Relaxed surfaces of Bi2W2O9 (Pbcn)

Miller indices refer to the conventional cell with roughly a = 23.7 Å, b = 5.4 Å, c = 5.4 Å. A slab's termination, or an adsorbate's site, needn't be the most stable one. Unless it was free, the lattice is the bulk crystal's, which may come from another functional.

A (310) slab (24 Bi, 108 O and 24 W atoms), relaxed in r2SCAN:
156
Lattice="5.4581 0 0 0 28.8823 0 0 0 30.6542" pbc="T T F"
O 3.797 2.633 7.457
O 4.39 17.074 7.457
O 1.906 4.117 8.677
O 0.824 18.559 8.677
W 3.326 3.222 8.989
W 4.861 17.664 8.989
Bi 4.932 13.606 9.63
Bi 3.255 28.047 9.63
O 4.366 4.707 9.724
O 3.459 11.864 9.673
O 3.822 19.148 9.724
O 4.728 26.305 9.673
O 5.261 2.162 9.776
O 0.608 11.8 9.766
O 2.927 16.603 9.776
O 2.121 26.241 9.766
O 2.62 1.816 10.004
O 0.853 6.744 9.972
Bi 4.698 10.061 9.998
O 0.109 16.258 10.004
O 1.876 21.185 9.972
Bi 3.489 24.502 9.998
O 1.556 14.232 10.452
O 1.173 28.674 10.452
W 4.936 6.088 10.774
O 3.952 7.586 10.847
W 3.252 20.529 10.774
O 4.235 22.027 10.847
W 0.866 1.586 11.023
W 1.863 16.028 11.023
Bi 2.121 12.09 11.322
Bi 0.608 26.531 11.322
O 3.22 10.067 11.611
O 4.967 24.508 11.611
O 4.369 13.377 11.679
O 3.818 27.818 11.679
O 1.298 3.296 11.8
O 0.501 9.958 11.786
O 1.431 17.737 11.8
O 2.228 24.399 11.786
O 2.96 5.49 12.127
O 5.227 19.931 12.127
O 5.079 1.114 12.237
Bi 2.077 8.295 12.184
O 3.108 15.555 12.237
Bi 0.652 22.736 12.184
O 0.195 5.67 12.393
O 2.534 20.111 12.393
O 2.309 0.975 12.61
O 0.42 15.416 12.61
W 1.892 4.499 13.121
W 0.837 18.941 13.121
W 3.636 0.045 13.254
W 4.551 14.486 13.254
Bi 4.863 10.31 13.749
Bi 3.324 24.751 13.749
O 2.8 13.379 13.879
O 5.387 27.82 13.879
O 3.096 3.51 13.958
O 3.295 8.569 13.999
O 5.091 17.951 13.958
O 4.892 23.01 13.999
O 0.567 8.512 14.15
O 0.015 13.226 14.17
O 2.162 22.953 14.15
O 2.714 27.667 14.17
O 0.335 3.402 14.274
O 2.394 17.843 14.274
O 1.592 5.703 14.548
O 1.48 11.077 14.541
O 1.137 20.144 14.548
O 1.249 25.518 14.541
O 4.121 1.185 14.667
O 4.066 15.626 14.667
Bi 4.884 6.688 14.802
Bi 3.304 21.129 14.802
W 1.807 12.785 15.247
W 0.922 27.226 15.247
W 4.536 2.909 15.407
W 3.651 17.35 15.407
Bi 2.155 9.006 15.852
Bi 0.574 23.447 15.852
O 1.337 0.068 15.988
O 1.392 14.509 15.988
O 4.209 4.617 16.113
O 4.322 9.991 16.106
O 3.978 19.058 16.113
O 3.866 24.432 16.106
O 3.064 12.292 16.38
O 5.123 26.733 16.38
O 2.744 2.468 16.484
O 3.296 7.182 16.504
O 5.444 16.909 16.484
O 4.891 21.623 16.504
O 0.566 7.124 16.655
O 0.367 12.183 16.696
O 2.163 21.566 16.655
O 2.362 26.625 16.696
O 0.071 2.315 16.775
O 2.658 16.756 16.775
Bi 2.134 5.384 16.905
Bi 0.595 19.825 16.905
W 1.822 1.207 17.4
W 0.907 15.648 17.4
W 4.621 11.194 17.533
W 3.566 25.636 17.533
O 3.149 0.278 18.045
O 5.039 14.719 18.045
O 2.924 10.024 18.261
O 5.264 24.465 18.261
O 0.379 0.139 18.417
O 2.35 14.58 18.417
Bi 4.806 7.399 18.47
O 0.231 10.204 18.527
Bi 3.382 21.84 18.47
O 2.498 24.645 18.527
O 3.23 5.736 18.868
O 4.027 12.397 18.854
O 4.957 20.177 18.868
O 4.16 26.839 18.854
O 1.64 2.317 18.976
O 0.491 5.627 19.044
O 1.089 16.758 18.976
O 2.238 20.068 19.044
Bi 4.85 3.604 19.332
Bi 3.337 18.045 19.332
W 3.595 14.107 19.631
W 4.592 28.548 19.631
O 1.223 8.108 19.807
O 1.506 22.549 19.807
W 2.207 9.606 19.88
W 0.522 24.047 19.88
O 4.285 1.461 20.202
O 3.902 15.903 20.202
Bi 1.969 5.633 20.656
O 3.582 8.95 20.683
O 5.349 13.877 20.65
Bi 0.76 20.074 20.656
O 4.605 23.391 20.683
O 2.838 28.318 20.65
O 3.337 3.894 20.888
O 1.636 10.986 20.93
O 2.532 13.532 20.878
O 4.85 18.335 20.888
O 1.093 25.428 20.93
O 0.198 27.973 20.878
Bi 2.203 2.088 21.025
O 0.73 3.83 20.981
Bi 0.526 16.529 21.025
O 1.999 18.271 20.981
W 0.597 12.471 21.665
W 2.132 26.913 21.665
O 4.635 11.576 21.977
O 3.553 26.018 21.977
O 1.068 13.061 23.197
O 1.661 27.502 23.197

A (100) slab (8 Bi, 36 O and 8 W atoms), relaxed in r2SCAN:
52
Lattice="5.4365 0 0 0 5.4581 0 0 0 38.5766" pbc="T T F"
O 1.306 3.918 7.237
O 5.179 5.314 8.832
W 1.193 3.716 8.924
O 5.19 2.507 9.024
O 2.524 5.336 9.138
O 2.567 2.505 9.211
W 3.931 1.013 9.338
O 0.946 4.133 10.919
O 4.123 0.944 11.092
Bi 1.308 0.614 11.978
Bi 4.256 3.573 12.093
O 0.04 2.267 13.339
O 2.695 5.005 13.29
O 5.383 5.012 13.317
O 2.807 2.292 13.359
Bi 3.993 0.834 14.563
Bi 1.502 3.411 14.648
O 1.738 1.299 15.68
O 3.713 3.895 15.673
O 0.184 2.7 17.229
O 5.288 5.42 17.162
W 1.338 0.911 17.475
W 4.103 3.635 17.459
O 2.506 5.054 17.679
O 2.965 2.32 17.767
O 1.043 1.31 19.29
O 4.393 4.148 19.286
O 2.472 3.138 20.81
O 2.931 0.404 20.897
W 1.333 1.823 21.118
W 4.099 4.547 21.102
O 5.252 2.758 21.347
O 0.149 0.038 21.414
O 1.724 1.564 22.903
O 3.698 4.159 22.896
Bi 3.934 2.047 23.928
Bi 1.443 4.624 24.014
O 2.63 3.166 25.218
O 5.397 3.191 25.237
O 0.054 0.446 25.26
O 2.741 0.453 25.286
Bi 1.18 1.885 26.483
Bi 4.129 4.844 26.598
O 1.313 4.514 27.485
O 4.49 1.325 27.657
W 1.506 4.445 29.239
O 2.912 0.122 29.439
O 2.869 2.953 29.366
O 0.246 2.951 29.552
O 0.257 0.144 29.745
W 4.243 1.742 29.653
O 4.13 1.541 31.339

A (211) slab (24 Bi, 108 O and 24 W atoms), relaxed in r2SCAN with the first 59 atoms held:
156
Lattice="7.7037 0 0 -0.0306 25.0505 0 0 0 25.7341" pbc="T T F"
O 1.823 6.357 10.84
O 5.438 24.877 10.843
O 1.856 18.867 10.887
O 3.612 2.227 11.035
O 6.251 19.38 11.034
O 7.371 2.21 11.127
O 0.264 8.449 11.18
Bi 5.459 3.497 11.285
Bi 2.489 13.313 11.348
Bi 1.44 3.446 11.445
Bi 6.173 13.262 11.508
O 3.664 8.31 11.612
O 4.261 14.549 11.665
O 0.317 14.531 11.758
O 5.351 22.429 11.759
O 2.041 22.942 11.906
O 2.105 10.402 11.952
O 6.163 16.932 11.95
W 0.377 10.018 12.246
Bi 3.541 0.471 12.33
O 5.942 9.727 12.304
W 4.196 10.008 12.278
O 4.245 11.869 12.338
O 3.99 5.837 12.45
Bi 7.225 0.419 12.491
O 1.781 16.768 12.457
O 4.024 18.347 12.496
O 7.3 6.339 12.631
O 7.566 11.705 12.845
O 1.693 1.646 12.871
O 5.452 1.606 12.956
W 2.296 18.486 12.959
W 6.114 18.476 12.991
O 2.183 20.382 13.013
O 0.156 18.688 13.176
O 7.609 21.937 13.282
O 5.582 20.243 13.445
O 2.343 13.968 13.502
W 1.651 22.149 13.467
W 5.469 22.139 13.499
O 0.229 3.869 13.613
O 6.102 13.928 13.587
O 0.496 9.235 13.827
O 3.805 9.738 14.008
Bi 0.57 15.156 13.967
O 3.741 22.278 13.962
O 5.984 23.857 14.001
O 3.551 3.705 14.12
Bi 4.255 15.104 14.127
W 3.599 5.566 14.18
W 7.418 5.556 14.212
O 1.854 5.847 14.154
O 5.69 5.172 14.506
O 1.602 23.693 14.508
O 5.724 17.683 14.552
O 7.479 1.043 14.7
O 2.414 18.196 14.699
O 3.534 1.025 14.793
O 4.132 7.265 14.846
O 4.232 10.591 7.194
O 7.4 3.313 7.436
O 3.218 3.71 7.463
O 7.445 10.233 7.486
Bi 6.34 14.504 7.82
Bi 2.281 14.662 7.797
Bi 1.225 4.575 8.103
Bi 4.94 4.653 8.051
O 4.317 15.587 8.131
O 0.348 15.781 8.124
O 2.409 18.65 8.122
O 1.519 24.274 8.15
O 5.792 24.458 8.226
O 0.55 13.072 8.259
O 5.557 18.411 8.511
W 0.35 11.267 8.706
W 4.203 11.36 8.72
Bi 7.252 1.614 8.781
O 0.079 7.01 8.787
O 2.082 10.867 8.819
O 5.887 12.166 8.758
O 3.534 7.253 8.93
O 3.412 13.029 8.882
Bi 3.293 1.412 9.022
O 0.147 19.813 8.958
O 5.911 21.738 8.992
O 5.414 2.766 9.148
O 1.766 21.697 9.212
O 1.546 2.701 9.261
W 2.237 19.788 9.392
W 6.1 19.833 9.357
O 3.708 23.335 9.566
W 5.498 23.451 9.634
O 3.96 20.182 9.688
W 1.625 23.459 9.684
O 6.202 15.066 9.87
O 2.275 15.205 9.906
O 4.061 4.895 9.982
O 7.523 4.805 10.246
O 4.346 10.315 10.197
Bi 4.354 16.314 10.154
O 7.583 23.524 10.18
O 2.169 0.173 10.449
O 7.556 10.899 10.438
Bi 0.368 16.337 10.417
W 7.476 6.789 10.478
O 5.688 6.889 10.531
W 3.577 6.774 10.586
Bi 1.65 2.292 15.033
Bi 5.378 2.158 15.146
Bi 6.369 12.125 15.132
O 7.594 7.147 15.252
O 1.504 21.188 15.29
Bi 2.408 11.999 15.386
O 0.42 13.397 15.38
O 4.195 13.374 15.496
O 6.001 9.19 15.618
O 5.949 21.887 15.595
O 2.142 8.763 15.851
W 0.381 8.897 15.911
W 4.244 8.953 15.86
O 2 15.576 15.866
O 5.682 15.457 16.022
Bi 7.204 24.366 16.02
O 0.345 10.728 16.087
Bi 3.129 24.323 16.134
O 0.181 4.796 16.166
O 3.734 4.931 16.239
O 0.135 17.313 16.329
O 3.896 10.647 16.416
O 5.489 0.437 16.466
O 1.546 0.492 16.594
O 3.758 20.669 16.727
W 6.072 17.248 16.756
W 2.188 17.277 16.837
O 3.982 17.254 16.753
W 1.653 20.898 17.007
W 5.504 20.917 17.057
O 5.833 19.025 17.216
O 2.306 12.916 17.326
O 6.336 12.951 17.255
O 5.843 6.235 17.354
Bi 0.696 14.231 17.37
O 1.932 19.026 17.439
O 7.619 20.823 17.404
W 7.666 6.092 17.462
O 1.978 6.483 17.465
O 4.148 8.1 17.462
O 0.045 8.185 17.541
Bi 4.65 14.146 17.458
W 3.781 6.138 17.575
O 2.077 22.45 17.714
O 1.921 16.449 18.334
O 6.161 16.514 18.317
O 5.421 21.964 18.404
O 0.08 5.29 18.946
O 3.877 5.333 19.063
